Relaxed structures from a DFT study of one Ta atom on free-standing monolayer 1T-TiS2 with one S vacancy in the upper face

They can include metastable forms and reference structures, such as a clean host or a free molecule. Learned potentials proposed many of the starting structures, and made any amorphous part.

A slab (S31TaTi16, net moment 3 μB), relaxed in r2SCAN+rVV10:
48
Lattice="13.645 0 0 -6.8225 11.8169 0 0 0 17" pbc="T T F"
S 8.583 4.701 6.584
S -1.522 10.833 6.585
S 3.461 1.935 6.663
S 6.899 1.884 6.664
S -1.674 4.847 6.744
S 5.136 4.839 6.666
S 1.724 4.872 6.72
S 0.045 7.826 6.744
S 5.041 10.832 6.69
S -0.008 1.883 6.801
S 10.282 1.894 6.762
S -3.433 7.849 6.773
S 3.444 7.864 6.801
S 6.88 7.911 6.848
S 1.758 10.765 6.762
S -5.155 10.701 6.853
Ti 8.532 6.517 7.872
Ti -3.12 9.971 7.873
Ti 1.859 0.984 8.019
Ti 5.159 6.709 8.025
Ti 5.26 0.987 8.131
Ti 6.855 3.754 8.131
Ti 0.038 3.875 8.117
Ti 3.427 3.895 8.141
Ti -1.692 6.843 8.127
Ti 1.742 6.83 8.118
Ti 6.545 9.961 8.128
Ti 8.588 0.908 8.167
Ti 10.31 3.787 8.174
Ti 0.132 9.795 8.174
Ti 11.898 0.909 8.281
Ti 3.418 9.855 8.282
S 1.767 2.896 9.527
S 5.137 2.902 9.543
S 3.453 5.821 9.53
S 6.909 5.85 9.46
S 0.014 5.857 9.539
S 10.172 5.884 9.471
S -1.753 8.865 9.471
S -3.353 11.711 9.459
S -1.673 2.92 9.625
S 8.538 2.927 9.574
S 1.714 8.788 9.626
S -0.008 11.76 9.574
S 0.219 -0.001 9.696
S 10.089 0.042 9.747
S 5.188 8.607 9.696
Ta 5.149 10.77 10.416

A slab (S31TaTi16, net moment 5 μB), relaxed in r2SCAN+rVV10:
48
Lattice="13.645 0 0 -6.8225 11.8169 0 0 0 17" pbc="T T F"
S 6.878 7.751 6.681
S 5.269 4.935 6.756
S -5.025 10.83 6.781
S 5.058 11.013 6.844
S -1.833 5.078 6.895
S 3.39 7.939 6.865
S 3.407 2.011 7.045
S 6.85 2.036 6.954
S 1.713 4.921 6.996
S 8.575 4.995 6.963
S -3.413 7.979 6.988
S -0.005 7.994 7.005
S -1.647 10.92 7.028
S 1.743 10.937 7.049
S 0.174 2.081 7.129
S 10.31 1.969 7.163
Ti 6.761 9.773 7.81
Ti 3.707 4.132 8.142
Ti -0.281 4.189 8.193
Ti 5.193 6.919 8.17
Ti 1.815 0.751 8.258
Ti 8.405 1.172 8.326
Ti 1.679 6.873 8.338
Ti 8.539 6.906 8.346
Ti 3.423 9.805 8.256
Ti 6.903 4.039 8.422
Ti -1.757 7.107 8.431
Ti -3.315 9.911 8.402
Ti 5.11 1.047 8.472
Ti 12.187 1.033 8.5
Ti 10.159 3.985 8.461
Ti 0.081 9.933 8.463
S 5.174 8.759 9.601
S 3.471 5.913 9.652
S 6.832 6.024 9.744
S 8.259 9.24 9.727
S 3.493 0.071 9.839
S 5.076 3.094 9.766
S -1.654 3.152 9.794
S 0.014 5.953 9.757
S -3.468 6.068 9.819
S 1.823 8.913 9.774
S 6.905 0.107 9.851
S 8.53 2.981 9.876
S -1.673 8.974 9.883
S 4.013 11.644 10.133
S 0.535 1 10.319
Ta 6.259 10.806 10.274

A slab (S31TaTi16, net moment 3 μB), relaxed in r2SCAN+rVV10:
48
Lattice="13.645 0 0 -6.8225 11.8169 0 0 0 17" pbc="T T F"
Ta 0.003 0 6.689
S -0.007 2.221 7.197
S -4.893 10.703 7.186
S 4.897 10.713 7.198
S 3.498 2.02 7.295
S 10.143 2.021 7.298
S 6.821 7.775 7.293
S 6.824 1.975 7.449
S 8.525 4.919 7.449
S -3.371 7.821 7.439
S -1.638 10.826 7.44
S 5.119 4.92 7.454
S -1.723 4.976 7.457
S 1.719 4.98 7.463
S 3.37 7.833 7.458
S -0.003 7.882 7.486
S 1.65 10.824 7.454
Ti 1.863 1.046 8.542
Ti 11.795 1.06 8.533
Ti 6.84 9.675 8.54
Ti -3.376 9.827 8.829
Ti 5.162 0.962 8.864
Ti 8.486 0.97 8.868
Ti 6.817 3.939 8.893
Ti -0.02 4.024 8.868
Ti 3.408 3.978 8.872
Ti 10.227 3.982 8.869
Ti -1.714 6.92 8.889
Ti 1.702 6.906 8.885
Ti 5.083 6.87 8.872
Ti 8.568 6.862 8.864
Ti -0.017 9.843 8.889
Ti 3.345 9.832 8.856
S 3.311 0.034 10.144
S 10.338 0.043 10.147
S 1.682 2.831 10.129
S 11.957 2.838 10.142
S 5.211 8.941 10.131
S 8.446 8.934 10.141
S 6.813 0.021 10.301
S 5.099 2.947 10.262
S 8.54 2.948 10.267
S -0.005 5.888 10.311
S 3.42 5.904 10.299
S 6.82 5.927 10.262
S 10.21 5.907 10.3
S -1.733 8.88 10.305
S 1.725 8.881 10.307

A slab (S31TaTi16), relaxed in r2SCAN+rVV10:
48
Lattice="13.645 0 0 -6.8225 11.8169 0 0 0 17" pbc="T T F"
Ta 11.911 1.002 6.535
S 10.068 2.065 7.433
S 0.064 1.974 7.501
S 3.568 2.045 7.456
S 6.835 7.704 7.456
S -3.41 7.868 7.54
S -0.011 7.884 7.548
S -1.697 10.836 7.54
S 5.144 10.775 7.502
S 6.831 1.982 7.566
S -1.707 4.936 7.593
S 1.704 4.946 7.575
S 5.143 4.908 7.57
S 8.521 4.909 7.566
S 3.392 7.869 7.574
S 1.694 10.827 7.593
S -5.191 10.875 7.649
Ti 2.096 1.082 8.814
Ti 6.933 9.461 8.813
Ti -1.733 6.973 8.947
Ti -0.083 9.831 8.947
Ti 5.229 0.996 8.999
Ti 11.637 1.16 9.01
Ti 6.831 3.933 9.048
Ti 3.463 4.015 9.009
Ti 5.077 6.81 9.009
Ti 8.575 6.788 8.999
Ti 1.701 6.897 8.961
Ti -3.4 9.84 8.958
Ti 3.242 9.751 9.05
Ti 8.387 0.927 9.058
Ti -0.001 4.135 9.05
Ti 10.214 4.089 9.057
S 1.67 2.861 10.282
S 5.179 8.94 10.282
S 3.404 0.017 10.373
S 8.539 2.947 10.396
S -1.683 2.99 10.398
S 5.12 2.959 10.421
S 3.382 5.926 10.44
S 6.82 5.903 10.421
S 0 5.954 10.437
S 1.666 8.841 10.437
S -1.715 8.868 10.403
S 8.509 8.86 10.372
S 3.391 11.779 10.398
S -3.388 5.964 10.465
S -0.037 11.768 10.465

A slab (S31TaTi16, net moment 3 μB), relaxed in r2SCAN+rVV10:
48
Lattice="13.645 0 0 -6.8225 11.8169 0 0 0 17" pbc="T T F"
Ta -6.819 11.815 6.725
S -0.004 2.218 7.127
S -4.896 10.704 7.13
S 4.899 10.711 7.127
S 3.52 2.034 7.273
S 10.117 2.037 7.274
S 6.821 7.752 7.274
S 6.819 1.99 7.388
S 5.129 4.917 7.391
S 8.508 4.916 7.389
S -1.723 4.972 7.402
S 1.721 4.969 7.398
S -3.379 7.843 7.404
S 3.379 7.842 7.398
S -0.002 7.879 7.439
S -1.659 10.821 7.404
S 1.655 10.824 7.401
Ti 1.927 1.11 8.581
Ti 11.706 1.119 8.586
Ti 6.824 9.593 8.582
Ti 5.186 0.995 8.827
Ti 8.452 0.998 8.825
Ti 3.451 3.994 8.827
Ti 10.185 3.999 8.826
Ti 0 4.088 8.833
Ti 5.09 6.831 8.827
Ti 8.554 6.828 8.828
Ti -1.719 6.888 8.822
Ti 1.709 6.892 8.811
Ti -3.288 9.776 8.845
Ti 3.282 9.773 8.833
Ti -0.001 9.861 8.822
Ti 6.82 3.94 8.854
S 3.311 0.014 10.114
S 10.33 0.012 10.108
S 1.666 2.863 10.107
S 11.978 2.864 10.108
S 5.176 8.942 10.107
S 8.466 8.943 10.113
S 5.104 2.95 10.241
S 8.534 2.95 10.241
S 6.82 5.922 10.241
S -3.407 5.915 10.264
S 0 5.908 10.271
S 3.404 5.912 10.258
S -1.708 8.864 10.275
S 1.706 8.863 10.271
S -0.003 11.81 10.264

A slab (S31TaTi16, net moment 2 μB), relaxed in r2SCAN+rVV10:
48
Lattice="13.645 0 0 -6.8225 11.8169 0 0 0 17" pbc="T T F"
S -4.819 11.061 6.706
S 6.73 7.487 6.864
S 3.661 2.107 6.977
S -0.018 1.934 7.056
S 10.094 2.021 7.106
S -1.781 4.973 7.115
S 1.7 4.957 7.085
S -1.59 10.905 7.126
S 6.91 1.981 7.239
S 5.14 4.825 7.163
S 8.487 4.84 7.153
S -3.546 7.949 7.166
S -0.05 7.909 7.152
S 3.384 7.892 7.195
S 1.717 10.853 7.265
S 5.287 10.722 7.444
Ti 7.336 9.55 7.552
Ti 2.019 1.197 8.129
Ti 11.787 1.226 8.325
Ti -0.022 3.974 8.445
Ti -3.265 10.004 8.437
Ti 5.045 6.749 8.517
Ti 8.46 6.714 8.496
Ti 1.586 6.842 8.531
Ti -1.8 6.934 8.532
Ti 5.276 1.006 8.647
Ti 3.434 4.017 8.573
Ti 10.202 4.019 8.613
Ti 0.013 9.83 8.624
Ti 8.533 0.992 8.7
Ti 6.826 3.876 8.719
Ti 3.232 9.72 8.659
S 8.104 9.312 9.728
Ta 5.884 10.376 9.723
S 3.297 0.099 9.807
S 1.668 2.85 9.795
S -1.656 2.926 9.904
S -0.08 5.886 9.928
S -1.826 8.912 9.947
S 5.094 2.962 10.05
S 3.3 5.855 9.982
S 6.803 5.964 9.992
S 10.183 5.982 9.989
S 8.565 2.964 10.09
S 1.6 8.794 10.077
S 0.014 11.793 10.093
S 3.797 11.78 10.074
S 4.755 8.532 10.295

A slab (S31TaTi16, net moment 3 μB), relaxed in r2SCAN+rVV10:
48
Lattice="13.645 0 0 -6.8225 11.8169 0 0 0 17" pbc="T T F"
S 6.7 7.491 6.639
S -4.906 11.289 6.794
S 8.546 4.783 6.936
S -3.52 7.98 6.881
S 6.89 2.001 7.049
S 5.066 4.866 7.035
S 0.001 7.964 7.019
S -1.586 10.959 6.961
S 3.452 2.045 7.113
S -1.656 4.933 7.085
S 1.615 4.962 7.114
S 3.426 7.974 7.121
S 1.788 10.867 7.148
S 10.359 1.879 7.196
Ti 7.393 9.525 7.335
S 5.324 10.8 7.548
Ti 8.495 6.687 8.215
Ti -3.266 9.995 8.25
Ti -1.854 7.085 8.323
Ti 5.065 6.748 8.398
Ti -0.017 9.906 8.445
Ti 5.244 1.084 8.509
Ti 6.822 3.895 8.499
Ti 10.255 3.949 8.474
Ti 3.361 3.995 8.482
Ti 1.697 7.011 8.463
Ti 8.463 1.026 8.566
Ti 3.24 9.768 8.647
Ti 2.039 1.004 8.655
Ti -0.043 4.365 8.693
Ti 11.639 1.013 8.93
S 8.328 8.999 9.46
Ta 6.287 10.17 9.645
S 1.638 3.022 9.834
S 6.841 5.978 9.774
S 10.156 6.031 9.76
S -1.789 8.95 9.798
S 5.133 3.016 9.923
S 8.52 3.033 9.928
S 3.381 5.923 9.88
S -3.288 11.78 9.937
S 6.811 0.013 9.956
S -1.684 3.098 9.957
S -0.098 6.166 9.969
S 1.555 8.882 9.985
S 3.273 11.807 10.187
S 0.063 0.46 10.316
S 4.782 8.63 10.361

A slab (S31TaTi16, net moment 1 μB), relaxed in r2SCAN+rVV10:
48
Lattice="13.645 0 0 -6.8225 11.8169 0 0 0 17" pbc="T T F"
S 4.77 10.656 6.383
S 6.878 7.254 7.003
S 3.377 7.655 7.147
S 1.554 10.907 7.248
S 10.042 2.232 7.374
S 5.064 4.731 7.45
S -0.105 7.879 7.423
S 3.463 2.014 7.525
S 6.717 1.98 7.463
S 1.625 4.835 7.537
S 8.477 4.832 7.507
S -1.746 4.959 7.622
S -3.599 7.993 7.62
S -1.817 10.82 7.576
S -5.37 11.024 7.603
S -0.161 1.737 7.874
Ta 5.858 11.194 8.201
Ti 7.562 8.97 8.295
Ti 3.277 9.688 8.274
Ti 5.205 6.804 8.607
Ti 8.378 1.045 8.736
Ti 1.703 6.937 8.727
Ti 0.042 9.837 8.801
Ti 5.18 0.945 9.023
Ti 1.998 1.188 8.951
Ti 11.491 1.769 8.99
Ti 6.764 3.9 8.988
Ti 3.4 4.066 9.02
Ti 8.573 6.608 9.037
Ti -1.724 6.938 8.964
Ti -0.063 4.205 9.108
Ti 10.063 4.17 9.075
Ti -3.234 9.779 9.194
S 5.499 9.11 9.47
S 3.887 11.634 9.805
S 1.906 8.947 10.052
S 3.455 6.057 10.209
S 8.499 2.852 10.343
S 6.693 5.918 10.293
S 0.133 11.776 10.301
S 3.354 0.027 10.429
S 1.693 2.978 10.394
S 5.102 2.964 10.4
S 0.072 6.106 10.378
S 8.536 8.781 10.367
S -1.551 8.915 10.436
S -3.352 6.012 10.511
S -1.761 3.264 10.617

A slab (S31TaTi16, net moment 1 μB), relaxed in r2SCAN+rVV10:
48
Lattice="13.645 0 0 -6.8225 11.8169 0 0 0 17" pbc="T T F"
S 5.999 11.347 5.547
Ta 6.589 11.71 7.586
S 0.062 2.139 8.196
S 3.509 2.071 8.334
S 9.998 2.128 8.296
S 6.649 2.066 8.372
S 5.061 4.939 8.506
S -1.791 5.001 8.465
S 1.696 4.993 8.478
S 8.405 4.985 8.491
S 3.357 7.771 8.536
S 6.739 7.775 8.533
S -3.461 7.874 8.537
S -5.175 10.745 8.523
S -1.711 10.8 8.505
S -0.037 7.879 8.554
S 1.822 10.847 8.692
S 5.033 11.067 9.238
Ti 11.807 1.569 9.465
Ti 1.982 1.162 9.665
Ti 8.183 1.165 9.701
Ti -0.069 4.008 9.82
Ti 5.062 1.015 9.918
Ti 3.407 4.013 9.945
Ti 10.062 4.073 9.898
Ti -1.754 6.887 9.905
Ti -0.063 9.874 9.938
Ti 6.708 4.018 9.974
Ti 1.57 6.768 9.989
Ti 8.536 6.818 10.003
Ti 3.252 9.452 9.962
Ti 6.792 9.461 9.974
Ti -3.315 9.782 9.973
Ti 5.063 6.728 10.08
S 3.278 0.026 11.236
S 1.591 2.855 11.19
S 11.885 2.935 11.247
S 6.821 0.061 11.293
S 8.491 2.886 11.279
S 5.045 2.946 11.354
S 3.296 5.848 11.436
S -0.1 5.854 11.364
S 10.224 5.914 11.395
S 1.641 8.804 11.426
S 5.048 8.84 11.432
S -1.709 8.858 11.384
S 8.484 8.884 11.391
S 6.814 5.877 11.453

A slab (S31TaTi16, net moment 1 μB), relaxed in r2SCAN+rVV10:
48
Lattice="13.645 0 0 -6.8225 11.8169 0 0 0 17" pbc="T T F"
S -5.169 10.464 6.705
S 3.672 2.232 6.89
S 6.816 7.593 6.986
S 10.106 2.071 7.141
S -3.427 7.743 7.147
S 3.365 7.866 7.107
S 1.618 10.877 7.137
S 5.117 10.853 7.056
S 6.874 2.051 7.168
S 1.676 4.945 7.202
S 5.199 4.95 7.183
S -0.06 7.907 7.172
S -1.837 10.91 7.186
S 8.56 4.84 7.271
S -1.728 4.915 7.294
S 0.136 1.902 7.433
Ti 2.155 0.7 7.563
Ti 6.774 9.477 8.129
Ti 11.67 0.984 8.344
Ti -3.49 9.64 8.441
Ti 5.238 1.143 8.488
Ti 3.479 4.087 8.536
Ti 3.358 9.855 8.467
Ti 8.448 0.972 8.643
Ti 5.046 6.844 8.581
Ti -1.669 6.876 8.639
Ti 1.677 7.027 8.557
Ti -0.095 9.921 8.556
Ti 10.268 3.888 8.741
Ti 6.877 3.97 8.737
Ti 0.045 4.124 8.679
Ti 8.582 6.736 8.67
S 2.708 0.132 9.736
Ta 0.681 1.524 9.746
S 5.186 8.948 9.808
S 8.369 8.904 9.808
S 3.464 11.775 9.929
S 6.712 0.01 10.006
S 5.042 2.934 9.997
S 3.393 6.03 9.999
S -1.834 8.949 9.958
S 1.677 8.944 9.952
S -1.544 2.69 10.071
S 8.523 2.915 10.117
S -3.397 5.909 10.104
S 6.794 5.924 10.065
S -0.007 6.049 10.088
S 1.771 3.424 10.295

A slab (S31TaTi16, net moment 1 μB), relaxed in r2SCAN+rVV10:
48
Lattice="13.645 0 0 -6.8225 11.8169 0 0 0 17" pbc="T T F"
S 4.9 10.121 6.22
S 6.812 7.539 6.704
S 6.741 1.935 6.846
S 8.515 4.914 6.807
S 10.454 1.887 6.945
S 3.343 7.533 6.894
S 1.757 10.751 6.856
S 5.074 4.7 6.955
S 0.074 7.818 7.037
S -3.311 7.963 6.999
S -1.745 10.804 7.022
S 3.366 1.993 7.095
S -1.479 4.951 7.217
S -5.918 11.328 7.176
S 1.657 4.827 7.334
Ta 12.171 0.225 7.405
S -0.258 2.177 7.881
Ti 6.711 9.343 8.042
Ti 8.349 0.938 8.055
Ti 3.448 9.479 8.096
Ti 10.183 4.329 8.191
Ti 6.801 3.912 8.34
Ti 8.547 6.936 8.28
Ti 0.125 9.845 8.346
Ti 5.139 6.607 8.354
Ti 5.131 0.954 8.465
Ti 1.746 6.816 8.54
Ti -1.609 6.964 8.466
Ti -3.19 9.756 8.542
Ti 1.919 1.24 8.619
Ti 3.474 3.978 8.636
Ti 0.011 4.117 9.136
Ti 11.184 2.019 9.318
S 4.452 11.537 9.502
S 8.909 2.765 9.635
S 5.158 8.674 9.601
S 8.414 8.948 9.587
S 7.018 0.024 9.736
S 6.922 5.822 9.734
S -3.455 5.984 9.779
S 1.864 8.952 9.758
S 5.312 2.898 9.883
S -1.621 8.949 9.91
S -3.46 11.772 9.872
S 3.492 5.927 9.969
S 0.016 6.24 10.12
S 1.866 2.985 10.204
S -1.489 3.433 10.78

A slab (S31Ti16), relaxed in r2SCAN+rVV10:
47
Lattice="13.645 0 0 -6.8225 11.8169 0 0 0 17" pbc="T T F"
S 6.821 2.023 7.016
S -3.441 7.899 7
S 0 7.921 7.022
S 3.435 7.903 7.006
S -1.715 10.878 7.024
S 1.714 10.877 7.026
S 3.341 1.959 7.14
S 10.303 1.958 7.137
S -1.646 4.931 7.113
S 1.644 4.934 7.12
S 5.1 4.946 7.066
S 8.541 4.943 7.06
S 6.818 7.938 7.054
S -5.124 10.956 7.122
S 5.119 10.955 7.127
Ti 5.182 1.041 8.423
Ti 8.456 1.045 8.415
Ti 8.524 6.931 8.445
Ti -1.755 7.021 8.438
Ti 1.747 7.013 8.441
Ti -3.379 9.805 8.438
Ti 3.379 9.808 8.436
Ti -0.005 9.89 8.381
Ti 3.384 3.98 8.504
Ti 6.821 4.02 8.489
Ti 10.256 3.989 8.494
Ti 5.123 6.924 8.459
Ti 6.828 9.885 8.483
Ti 1.955 0.849 8.733
Ti 11.687 0.856 8.732
Ti -0.007 4.314 8.701
S 6.822 0.043 9.847
S -1.651 2.968 9.837
S 1.642 2.966 9.836
S -0.003 0.076 9.875
S 5.125 2.99 9.869
S 8.516 2.99 9.864
S -3.423 5.968 9.87
S 3.414 5.968 9.874
S 6.82 5.954 9.875
S -5.112 8.884 9.871
S -1.681 8.928 9.869
S 1.682 8.928 9.865
S 5.107 8.887 9.869
S -0.001 6.12 9.998
S -3.27 11.785 10
S 3.267 11.786 9.997
